Relaxed crystal structures

Sr17Cu18ZnP18 (C2), relaxed in HSE06:
{"group": "C2", "cell": {"a": 21.492, "b": 12.426, "c": 8.388, "beta": 90.25}, "sites": [["Sr", "2a", 0, 0, 0], ["Sr", "2a", 0, 0.3269, 0], ["Sr", "2a", 0, 0.6617, 0], ["Sr", "2b", 0, 0.3234, 0.5], ["Sr", "2b", 0, 0.6543, 0.5], ["Sr", "4c", 0.1643, 0.1619, 0.5003], ["Sr", "4c", 0.1653, 0.1626, 0.0009], ["Sr", "4c", 0.1671, 0.4953, 0.4991], ["Sr", "4c", 0.1669, 0.4962, 0.0009], ["Sr", "4c", 0.1671, 0.8315, 0.9976], ["Sr", "4c", 0.1675, 0.8308, 0.4974], ["Cu", "4c", 0.0533, 0.157, 0.2564], ["Cu", "4c", 0.0558, 0.4943, 0.2493], ["Cu", "4c", 0.0573, 0.8306, 0.2548], ["Cu", "4c", 0.1074, 0.9991, 0.7394], ["Cu", "4c", 0.1113, 0.3305, 0.7527], ["Cu", "4c", 0.1111, 0.6628, 0.7439], ["Cu", "4c", 0.222, 0.3295, 0.2519], ["Cu", "4c", 0.2223, 0.9969, 0.2493], ["Cu", "4c", 0.223, 0.663, 0.2493], ["Zn", "2b", 0, 0.9182, 0.5], ["P", "4c", 0.0531, 0.8334, 0.7317], ["P", "4c", 0.0554, 0.4971, 0.7515], ["P", "4c", 0.0561, 0.1654, 0.7578], ["P", "4c", 0.1109, 0.3283, 0.2537], ["P", "4c", 0.1112, 0.6628, 0.2464], ["P", "4c", 0.1109, 0.9952, 0.2478], ["P", "4c", 0.2211, 0.9962, 0.7477], ["P", "4c", 0.2223, 0.33, 0.7515], ["P", "4c", 0.2217, 0.6639, 0.7493]]}

Sr17Cu18HgP18 (P-3m1), relaxed in HSE06:
{"group": "P-3m1", "cell": {"a": 12.383, "c": 8.439}, "sites": [["Sr", "1a", 0, 0, 0], ["Sr", "2d", "1/3", "2/3", 0.0022], ["Sr", "2d", "1/3", "2/3", 0.5], ["Sr", "6g", 0.3321, 0, 0], ["Sr", "6h", 0.3304, 0, 0.5], ["Cu", "6i", 0.1076, 0.8924, 0.2576], ["Cu", "6i", 0.2228, 0.7772, 0.7506], ["Cu", "6i", 0.4446, 0.5554, 0.2518], ["Hg", "1b", 0, 0, 0.5], ["P", "6i", 0.1118, 0.8882, 0.754], ["P", "6i", 0.2216, 0.7784, 0.2524], ["P", "6i", 0.4445, 0.5555, 0.7501]]}

Sr17Cu18AuP18 (C2), relaxed in r2SCAN:
{"group": "C2", "cell": {"a": 21.203, "b": 12.273, "c": 8.565, "beta": 90.46}, "sites": [["Sr", "2a", 0, 0, 0], ["Sr", "2a", 0, 0.3288, 0], ["Sr", "2a", 0, 0.6645, 0], ["Sr", "2b", 0, 0.3225, 0.5], ["Sr", "2b", 0, 0.6545, 0.5], ["Sr", "4c", 0.1637, 0.1614, 0.4993], ["Sr", "4c", 0.1638, 0.8335, 0.4969], ["Sr", "4c", 0.1663, 0.1644, 0.9992], ["Sr", "4c", 0.1672, 0.4971, 0.0012], ["Sr", "4c", 0.1672, 0.4967, 0.5006], ["Sr", "4c", 0.1666, 0.8326, 0.9967], ["Cu", "4c", 0.0545, 0.1595, 0.251], ["Cu", "4c", 0.0559, 0.4954, 0.2495], ["Cu", "4c", 0.0581, 0.8325, 0.2474], ["Cu", "4c", 0.1077, 0.0002, 0.7446], ["Cu", "4c", 0.1102, 0.6653, 0.7465], ["Cu", "4c", 0.1111, 0.3311, 0.752], ["Cu", "4c", 0.2228, 0.3306, 0.2538], ["Cu", "4c", 0.2228, 0.6643, 0.2515], ["Cu", "4c", 0.2229, 0.9981, 0.247], ["Au", "2b", 0, 0.8998, 0.5], ["P", "4c", 0.0538, 0.8347, 0.7475], ["P", "4c", 0.0556, 0.1665, 0.7574], ["P", "4c", 0.0555, 0.4974, 0.7513], ["P", "4c", 0.1113, 0.3298, 0.2531], ["P", "4c", 0.1115, 0.6631, 0.2465], ["P", "4c", 0.113, 0.9981, 0.2383], ["P", "4c", 0.2213, 0.6651, 0.7486], ["P", "4c", 0.2213, 0.9976, 0.7454], ["P", "4c", 0.2223, 0.3309, 0.7495]]}

Sr17Cu18AuP18 (C2), relaxed in HSE06:
{"group": "C2", "cell": {"a": 21.405, "b": 12.391, "c": 8.488, "beta": 90.51}, "sites": [["Sr", "2a", 0, 0, 0], ["Sr", "2a", 0, 0.328, 0], ["Sr", "2a", 0, 0.6634, 0], ["Sr", "2b", 0, 0.3225, 0.5], ["Sr", "2b", 0, 0.6548, 0.5], ["Sr", "4c", 0.1638, 0.1614, 0.4994], ["Sr", "4c", 0.164, 0.8334, 0.4965], ["Sr", "4c", 0.166, 0.164, 0.9995], ["Sr", "4c", 0.1671, 0.4969, 0.0013], ["Sr", "4c", 0.1672, 0.4965, 0.5006], ["Sr", "4c", 0.1669, 0.8326, 0.996], ["Cu", "4c", 0.0541, 0.158, 0.2523], ["Cu", "4c", 0.0559, 0.4948, 0.2495], ["Cu", "4c", 0.0586, 0.8312, 0.2452], ["Cu", "4c", 0.1071, 0.0002, 0.7435], ["Cu", "4c", 0.1102, 0.6651, 0.7462], ["Cu", "4c", 0.1111, 0.3312, 0.7523], ["Cu", "4c", 0.2227, 0.3303, 0.2541], ["Cu", "4c", 0.2229, 0.664, 0.2512], ["Cu", "4c", 0.223, 0.9979, 0.2471], ["Au", "2b", 0, 0.8998, 0.5], ["P", "4c", 0.0535, 0.8345, 0.7476], ["P", "4c", 0.0559, 0.1671, 0.7586], ["P", "4c", 0.0555, 0.4975, 0.7512], ["P", "4c", 0.1113, 0.3294, 0.2535], ["P", "4c", 0.1116, 0.6626, 0.246], ["P", "4c", 0.1131, 0.9973, 0.2378], ["P", "4c", 0.2213, 0.6649, 0.7485], ["P", "4c", 0.2212, 0.9973, 0.7452], ["P", "4c", 0.2223, 0.3308, 0.7501]]}

Sr17MnCu18P18 (P3m1), relaxed in r2SCAN:
{"group": "P3m1", "cell": {"a": 12.265, "c": 8.512}, "sites": [["Sr", "1a", 0, 0, 0], ["Sr", "1a", 0, 0, 0.4968], ["Sr", "1b", "1/3", "2/3", 0.4979], ["Sr", "1b", "1/3", "2/3", 0.9984], ["Sr", "1c", "2/3", "1/3", 0.0105], ["Sr", "6e", 0.3342, 0.0011, 0.0009], ["Sr", "6e", 0.3362, 0.0021, 0.4957], ["Mn", "1c", "2/3", "1/3", 0.5946], ["Cu", "3d", 0.1111, 0.8889, 0.2498], ["Cu", "3d", 0.222, 0.778, 0.7482], ["Cu", "3d", 0.4445, 0.5555, 0.2475], ["Cu", "3d", 0.5561, 0.4439, 0.7445], ["Cu", "3d", 0.7749, 0.2251, 0.2555], ["Cu", "3d", 0.8892, 0.1108, 0.7461], ["P", "3d", 0.1114, 0.8886, 0.7486], ["P", "3d", 0.2223, 0.7777, 0.2484], ["P", "3d", 0.4448, 0.5552, 0.7488], ["P", "3d", 0.5554, 0.4446, 0.2468], ["P", "3d", 0.7761, 0.2239, 0.744], ["P", "3d", 0.8884, 0.1116, 0.2501]]}

NaSr17Cu18P18 (P-3m1), relaxed in r2SCAN:
{"group": "P-3m1", "cell": {"a": 12.258, "c": 8.546}, "sites": [["Na", "1a", 0, 0, 0], ["Sr", "1b", 0, 0, 0.5], ["Sr", "2d", "1/3", "2/3", 0.0009], ["Sr", "2d", "1/3", "2/3", 0.5009], ["Sr", "6g", 0.3298, 0, 0], ["Sr", "6h", 0.3322, 0, 0.5], ["Cu", "6i", 0.1094, 0.8906, 0.7516], ["Cu", "6i", 0.222, 0.778, 0.2506], ["Cu", "6i", 0.4446, 0.5554, 0.7515], ["P", "6i", 0.1111, 0.8889, 0.2527], ["P", "6i", 0.222, 0.778, 0.7514], ["P", "6i", 0.4445, 0.5555, 0.2498]]}

Sr17ScCu18P18 (P-3m1), relaxed in r2SCAN:
{"group": "P-3m1", "cell": {"a": 12.252, "c": 8.462}, "sites": [["Sr", "1a", 0, 0, 0], ["Sr", "2d", "1/3", "2/3", 0.0008], ["Sr", "2d", "1/3", "2/3", 0.5023], ["Sr", "6g", 0.3309, 0, 0], ["Sr", "6h", 0.3346, 0, 0.5], ["Sc", "1b", 0, 0, 0.5], ["Cu", "6i", 0.1091, 0.8909, 0.7382], ["Cu", "6i", 0.2217, 0.7783, 0.2528], ["Cu", "6i", 0.4444, 0.5556, 0.7518], ["P", "6i", 0.1085, 0.8915, 0.2648], ["P", "6i", 0.2215, 0.7785, 0.7518], ["P", "6i", 0.4446, 0.5554, 0.2481]]}

Sr17MgCu18P18 (P-3m1), relaxed in HSE06:
{"group": "P-3m1", "cell": {"a": 12.403, "c": 8.358}, "sites": [["Sr", "1a", 0, 0, 0], ["Sr", "2d", "1/3", "2/3", 0.0002], ["Sr", "2d", "1/3", "2/3", 0.4987], ["Sr", "6g", 0.3312, 0, 0], ["Sr", "6h", 0.333, 0, 0.5], ["Mg", "1b", 0, 0, 0.5], ["Cu", "6i", 0.1086, 0.8914, 0.26], ["Cu", "6i", 0.2221, 0.7779, 0.7485], ["Cu", "6i", 0.4445, 0.5555, 0.2494], ["P", "6i", 0.1097, 0.8903, 0.7435], ["P", "6i", 0.2216, 0.7784, 0.2501], ["P", "6i", 0.4445, 0.5555, 0.7511]]}

Sr17Cu18CdP18 (P-3m1), relaxed in HSE06:
{"group": "P-3m1", "cell": {"a": 12.406, "c": 8.378}, "sites": [["Sr", "1a", 0, 0, 0], ["Sr", "2d", "1/3", "2/3", 0.0013], ["Sr", "2d", "1/3", "2/3", 0.4992], ["Sr", "6g", 0.3318, 0, 0], ["Sr", "6h", 0.3321, 0, 0.5], ["Cu", "6i", 0.1083, 0.8917, 0.2591], ["Cu", "6i", 0.2224, 0.7776, 0.7492], ["Cu", "6i", 0.4445, 0.5555, 0.2504], ["Cd", "1b", 0, 0, 0.5], ["P", "6i", 0.1104, 0.8896, 0.748], ["P", "6i", 0.2215, 0.7785, 0.2511], ["P", "6i", 0.4446, 0.5554, 0.7506]]}

LiSr17Cu18P18 (P3m1), relaxed in HSE06:
{"group": "P3m1", "cell": {"a": 12.364, "c": 8.458}, "sites": [["Li", "1a", 0, 0, 0], ["Sr", "1a", 0, 0, 0.4573], ["Sr", "1b", "1/3", "2/3", 0.4535], ["Sr", "1b", "1/3", "2/3", 0.9541], ["Sr", "1c", "2/3", "1/3", 0.4558], ["Sr", "1c", "2/3", "1/3", 0.9556], ["Sr", "6e", 0.0003, 0.3299, 0.9545], ["Sr", "6e", 0.3315, 0.0002, 0.4552], ["Cu", "3d", 0.1088, 0.8912, 0.2009], ["Cu", "3d", 0.2221, 0.7779, 0.7037], ["Cu", "3d", 0.4447, 0.5553, 0.2038], ["Cu", "3d", 0.5554, 0.4446, 0.7062], ["Cu", "3d", 0.7781, 0.2219, 0.2048], ["Cu", "3d", 0.8921, 0.1079, 0.7107], ["P", "3d", 0.1114, 0.8886, 0.7024], ["P", "3d", 0.2219, 0.7781, 0.2034], ["P", "3d", 0.4444, 0.5556, 0.7047], ["P", "3d", 0.5555, 0.4445, 0.2049], ["P", "3d", 0.7782, 0.2218, 0.7068], ["P", "3d", 0.8894, 0.1106, 0.2054]]}

Sr17CaCu18P18 (P-3m1), relaxed in HSE06:
{"group": "P-3m1", "cell": {"a": 12.421, "c": 8.395}, "sites": [["Sr", "1a", 0, 0, 0], ["Sr", "2d", "1/3", "2/3", 0.0004], ["Sr", "2d", "1/3", "2/3", 0.5008], ["Sr", "6g", 0.3324, 0, 0], ["Sr", "6h", 0.3333, 0, 0.5], ["Ca", "1b", 0, 0, 0.5], ["Cu", "6i", 0.1103, 0.8897, 0.7461], ["Cu", "6i", 0.222, 0.778, 0.2509], ["Cu", "6i", 0.4445, 0.5555, 0.7505], ["P", "6i", 0.1102, 0.8898, 0.2542], ["P", "6i", 0.222, 0.778, 0.7505], ["P", "6i", 0.4445, 0.5555, 0.2495]]}

Sr17Cu18AgP18 (C2), relaxed in HSE06:
{"group": "C2", "cell": {"a": 21.402, "b": 12.368, "c": 8.458, "beta": 90.1}, "sites": [["Sr", "2a", 0, 0, 0], ["Sr", "2a", 0, 0.3308, 0], ["Sr", "2a", 0, 0.667, 0], ["Sr", "2b", 0, 0.3274, 0.5], ["Sr", "2b", 0, 0.6674, 0.5], ["Sr", "4c", 0.1642, 0.1638, 0.5], ["Sr", "4c", 0.1649, 0.8347, 0.4992], ["Sr", "4c", 0.1656, 0.1653, 0.0002], ["Sr", "4c", 0.166, 0.834, 0.9988], ["Sr", "4c", 0.1668, 0.4993, 0.0016], ["Sr", "4c", 0.1668, 0.4991, 0.5004], ["Cu", "4c", 0.0535, 0.16, 0.2555], ["Cu", "4c", 0.0553, 0.8355, 0.2543], ["Cu", "4c", 0.0555, 0.4987, 0.2515], ["Cu", "4c", 0.107, 0.0003, 0.7423], ["Cu", "4c", 0.1112, 0.3332, 0.7515], ["Cu", "4c", 0.111, 0.6663, 0.7487], ["Cu", "4c", 0.2223, 0.3323, 0.2524], ["Cu", "4c", 0.2223, 0.9994, 0.2492], ["Cu", "4c", 0.2226, 0.6661, 0.2514], ["Ag", "2b", 0, 0.9546, 0.5], ["P", "4c", 0.0548, 0.8335, 0.7491], ["P", "4c", 0.056, 0.1678, 0.7567], ["P", "4c", 0.0555, 0.4997, 0.7502], ["P", "4c", 0.1109, 0.3318, 0.2529], ["P", "4c", 0.1111, 0.6663, 0.2502], ["P", "4c", 0.1114, 0.999, 0.2457], ["P", "4c", 0.2215, 0.9993, 0.7474], ["P", "4c", 0.2223, 0.3327, 0.7504], ["P", "4c", 0.2221, 0.6663, 0.7498]]}
